Relaxed point defects in MgS (F-43m)

Each is one defect in a periodic cell, named by the atoms that it adds and removes. Nearby atoms may have rearranged, and its site needn't be the most stable one. Unless it was free, the lattice is the bulk crystal's, which may come from another functional.

N in place of one S atom (Mg27NS26, charge +3), loosely relaxed in HSE06:
54
Lattice="-8.4942 0 8.4942 0 8.4942 8.4942 -8.4942 8.4942 0" pbc="T T T"
Mg -11.26 8.549 2.868
Mg -8.069 11.062 3.038
Mg -5.481 8.089 3.142
Mg -3.084 5.732 3.163
S -9.846 10.002 4.279
S -4.345 4.146 4.407
S -7.199 6.99 4.36
Mg -11.331 5.714 5.644
Mg -2.93 8.374 5.562
Mg -5.647 5.7 5.718
Mg -14.183 8.501 5.728
Mg -5.667 11.369 5.732
Mg -8.518 8.57 5.759
Mg -11.313 11.301 5.837
Mg -8.49 14.184 5.802
S -9.944 7.114 7.144
S -4.308 7.077 7.127
S -7.056 9.943 7.14
S -7.498 4.057 7.181
S -12.844 9.921 7.226
S -9.918 12.763 7.171
Mg -8.222 6.118 8.429
Mg -8.51 0.248 8.544
Mg -5.734 14.12 8.493
Mg -11.359 8.523 8.579
Mg -5.56 8.642 8.563
Mg -8.516 11.32 8.559
Mg -11.324 14.192 8.556
Mg -14.299 11.2 8.694
S -8.585 3.409 8.913
N -7.741 2.098 9.501
S -12.73 6.962 9.95
S -4.079 10.063 9.931
S -7.097 12.743 9.944
S -12.873 12.755 9.881
S -9.873 15.69 9.896
S -6.931 7.222 10.023
S -9.947 9.91 9.969
Mg -11.436 11.336 11.259
Mg -5.692 11.312 11.301
Mg -8.575 14.146 11.261
Mg -8.511 8.524 11.356
Mg -14.081 14.209 11.42
S -10.04 12.778 12.65
S -9.89 6.987 12.713
S -12.878 9.897 12.686
S -7.052 9.899 12.736
S -15.543 12.805 12.799
S -12.703 15.684 12.786
Mg -8.718 11.192 13.864
S -9.959 9.741 15.336
S -12.702 12.796 15.586
S -15.602 15.675 15.703
Mg -11.356 11.131 16.648

N in place of one S atom (Mg27NS26, charge +2, atomic moments summing to 0.6 μB), loosely relaxed in HSE06:
54
Lattice="-8.4942 0 8.4942 0 8.4942 8.4942 -8.4942 8.4942 0" pbc="T T T"
Mg -11.325 8.5 2.897
Mg -2.981 5.779 3.112
Mg -5.386 8.179 3.11
Mg -8.215 11.138 3.16
S -7.148 7.096 4.231
S -4.237 4.157 4.268
S -9.901 9.913 4.346
Mg -5.665 5.645 5.615
Mg -11.31 5.677 5.679
Mg -14.188 8.53 5.746
Mg -8.507 8.478 5.774
Mg -11.366 11.3 5.827
Mg -5.624 11.345 5.779
Mg -8.482 14.205 5.832
S -7.102 4.227 6.913
S -4.277 7.081 7.016
S -7.068 9.913 7.123
S -9.91 7.036 7.183
S -9.938 12.762 7.154
S -12.879 9.952 7.265
Mg -2.853 11.09 8.303
Mg -8.245 5.744 8.376
Mg -8.59 0.264 8.539
Mg -2.886 5.701 8.518
Mg -11.322 8.538 8.524
Mg -5.629 8.497 8.509
Mg -8.503 11.329 8.529
Mg -5.704 14.141 8.507
Mg -5.937 2.899 8.585
S -9.077 3.348 9.408
N -7.911 2.147 9.512
S -12.675 7 9.925
S -7.034 7.08 9.946
S -9.924 9.921 9.938
S -4.194 9.911 9.918
S -12.869 12.751 9.901
S -7.088 12.752 9.926
S -9.928 15.685 9.884
Mg -8.555 14.187 11.243
Mg -8.473 8.518 11.304
Mg -5.676 11.299 11.281
Mg -11.372 11.37 11.258
Mg -14.117 14.202 11.41
S -9.833 7.032 12.732
S -7.044 9.89 12.713
S -12.794 9.951 12.709
S -9.978 12.802 12.659
S -12.743 15.627 12.836
S -15.518 12.796 12.874
Mg -8.534 11.342 13.96
Mg -11.346 8.44 14.074
S -9.915 9.865 15.329
S -12.674 12.762 15.652
S -15.605 15.702 15.743

N in place of one S atom (Mg27NS26, charge +1), loosely relaxed in HSE06:
54
Lattice="-8.4942 0 8.4942 0 8.4942 8.4942 -8.4942 8.4942 0" pbc="T T T"
Mg -11.33 8.5 2.901
Mg -2.885 5.72 3.041
Mg -5.391 8.227 3.081
Mg -8.263 11.095 3.085
S -4.205 4.173 4.231
S -7.123 7.113 4.217
S -9.923 9.878 4.394
Mg -5.628 5.66 5.589
Mg -5.703 0.039 5.741
Mg -11.33 5.665 5.68
Mg -8.507 8.453 5.786
Mg -11.379 11.297 5.824
Mg -5.623 11.337 5.789
Mg -8.463 14.207 5.828
S -7.06 4.256 6.848
S -4.255 7.087 7.012
S -7.069 9.9 7.136
S -9.919 7.015 7.179
S -9.935 12.765 7.152
S -12.893 9.954 7.266
Mg -8.33 5.586 8.386
Mg -2.879 5.707 8.531
Mg -11.33 8.532 8.503
Mg -5.638 8.465 8.513
Mg -8.504 11.33 8.529
Mg -5.699 14.159 8.505
Mg -8.536 0.415 8.609
Mg -6.084 2.873 8.607
S -9.127 3.457 9.51
N -7.834 2.169 9.574
S -12.662 7.001 9.938
S -7.072 7.031 9.9
S -9.929 9.916 9.932
S -4.201 9.899 9.9
S -12.884 12.743 9.873
S -7.085 12.757 9.929
S -9.913 15.712 9.874
Mg -11.382 11.387 11.243
Mg -8.554 14.211 11.241
Mg -8.464 8.49 11.277
Mg -5.66 11.293 11.276
Mg -14.166 14.16 11.395
S -9.831 7.036 12.731
S -7.057 9.889 12.688
S -12.77 9.957 12.718
S -9.974 12.807 12.65
S -12.772 15.602 12.819
S -15.538 12.754 12.89
Mg -8.523 11.352 13.983
Mg -11.32 8.456 14.086
S -9.915 9.888 15.343
S -12.674 12.749 15.675
S -15.613 15.723 15.762
Mg -11.252 11.152 16.878

N in place of one S atom (Mg27NS26, atomic moments summing to 0.6 μB), loosely relaxed in HSE06:
54
Lattice="-8.4942 0 8.4942 0 8.4942 8.4942 -8.4942 8.4942 0" pbc="T T T"
Mg -5.664 5.664 0.014
Mg -5.66 2.826 2.843
Mg -8.497 5.663 2.839
Mg -2.831 5.653 2.833
Mg -11.3 8.509 2.833
S -7.082 7.096 4.239
S -9.818 9.949 4.169
S -4.239 4.235 4.267
Mg -11.327 5.676 5.674
Mg -5.67 5.652 5.678
Mg -14.164 8.509 5.692
Mg -8.494 8.505 5.657
Mg -2.832 8.506 5.675
Mg -11.328 11.292 5.674
Mg -8.492 14.149 5.672
S -7.101 4.227 7.124
S -9.924 7.11 7.09
S -4.243 7.071 7.085
S -7.078 9.914 7.085
S -9.924 12.729 7.08
S -12.839 9.952 7.181
Mg -11.306 2.822 8.495
Mg -8.505 5.688 8.502
Mg -11.358 8.509 8.518
Mg -5.655 8.498 8.496
Mg -8.5 11.32 8.502
Mg -11.33 14.147 8.515
Mg -16.818 8.607 8.65
Mg -14.379 11.248 8.696
S -9.863 4.216 9.916
S -12.779 7.108 9.934
S -7.081 7.103 9.921
N -15.576 9.818 9.924
S -9.92 9.918 9.925
S -4.242 9.914 9.915
S -12.793 12.711 9.928
S -7.081 12.73 9.92
S -9.879 15.602 9.91
Mg -14.331 8.608 11.196
Mg -16.772 11.248 11.151
Mg -5.656 5.689 11.342
Mg -8.505 8.501 11.344
Mg -11.349 11.316 11.349
S -12.792 9.88 12.71
S -15.555 12.722 12.721
S -9.919 7.072 12.755
S -7.084 9.918 12.755
S -9.921 12.746 12.753
S -12.734 15.605 12.756
Mg -14.142 11.318 14.161
Mg -8.514 11.318 14.178
S -9.863 9.88 15.629
S -12.733 12.746 15.584
S -15.574 15.592 15.604
